Relaxed structures: Im-3m Na(100) on Fm-3m YPo(100)

5 cells of Na(100) on 4 of YPo(100), with [012] along [011]; the film is strained by −4.7% and −4.7% in the plane and +8.0% along its normal. The learned potential PET-MAD placed the film on the substrate, for up to three pairs of terminations. DFT then relaxed up to 6 Å on each side of the interface, with the rest of the substrate held and the rest of the film rigid, and the same atoms of each slab alone.

The interface (Na30Po16Y16), relaxed in r2SCAN+rVV10:
62
Lattice="8.9167 0 0 0 8.9167 0 0 0 38.4" pbc="T T F"
Po 0.074 0.021 6.871
Po 4.533 0.021 6.871
Po 0.074 4.48 6.871
Po 4.533 4.48 6.871
Y 2.306 2.249 7.762
Y 6.765 2.249 7.762
Y 2.306 6.707 7.762
Y 6.765 6.707 7.762
Y 0.079 0.018 10.011
Y 4.537 0.018 10.011
Y 0.079 4.476 10.011
Y 4.537 4.476 10.011
Po 2.297 2.248 10.837
Po 6.756 2.248 10.837
Po 2.297 6.706 10.837
Po 6.756 6.706 10.837
Po 0.069 0.014 13.397
Po 4.528 0.024 13.448
Po 0.07 4.483 13.448
Po 4.526 4.473 13.489
Y 2.291 2.247 14.254
Y 6.762 2.248 14.252
Y 2.303 6.708 14.257
Y 6.751 6.706 14.255
Y 0.068 0.028 16.46
Y 4.524 0.011 16.539
Y 0.065 4.47 16.54
Y 4.527 4.486 16.601
Po 6.753 2.203 17.449
Po 2.259 2.244 17.452
Po 6.807 6.716 17.453
Po 2.281 6.751 17.456
Na 3.969 1.83 20.135
Na 7.153 3.895 20.14
Na 1.903 5.004 20.125
Na 5.081 7.08 20.132
Na 0.072 8.891 20.096
Na 6.367 0.862 22.564
Na 0.931 2.612 22.564
Na 4.523 4.458 22.626
Na 8.115 6.291 22.567
Na 2.687 8.044 22.566
Na 3.642 1.773 24.783
Na 7.205 3.573 24.786
Na 1.841 5.336 24.784
Na 5.405 7.138 24.786
Na 0.066 8.911 24.832
Na 6.306 0.888 26.925
Na 0.956 2.671 26.925
Na 4.523 4.455 26.925
Na 8.089 6.238 26.925
Na 2.739 8.021 26.925
Na 3.622 1.768 29.172
Na 7.189 3.551 29.172
Na 1.839 5.334 29.172
Na 5.405 7.118 29.172
Na 0.055 8.901 29.172
Na 6.298 0.878 31.451
Na 0.948 2.661 31.451
Na 4.515 4.445 31.451
Na 8.082 6.228 31.451
Na 2.732 8.011 31.451

The strained slab of Im-3m Na(100) alone (Na30), relaxed in r2SCAN+rVV10:
30
Lattice="8.9167 0 0 0 8.9167 0 0 0 25.6" pbc="T T F"
Na 3.622 1.781 7.131
Na 7.199 3.55 7.133
Na 1.843 5.334 7.146
Na 5.402 7.128 7.133
Na 0.065 8.902 7.134
Na 6.301 0.893 9.466
Na 0.955 2.67 9.482
Na 4.527 4.457 9.471
Na 8.076 6.232 9.472
Na 2.726 8.032 9.476
Na 3.634 1.782 11.721
Na 7.194 3.564 11.718
Na 1.842 5.348 11.708
Na 5.403 7.136 11.712
Na 0.049 8.911 11.713
Na 6.303 0.894 13.943
Na 0.953 2.678 13.943
Na 4.52 4.461 13.943
Na 8.086 6.244 13.943
Na 2.736 8.028 13.943
Na 3.619 1.774 16.191
Na 7.186 3.557 16.191
Na 1.836 5.34 16.191
Na 5.402 7.124 16.191
Na 0.052 8.907 16.191
Na 6.295 0.884 18.469
Na 0.945 2.667 18.469
Na 4.512 4.451 18.469
Na 8.079 6.234 18.469
Na 2.729 8.018 18.469
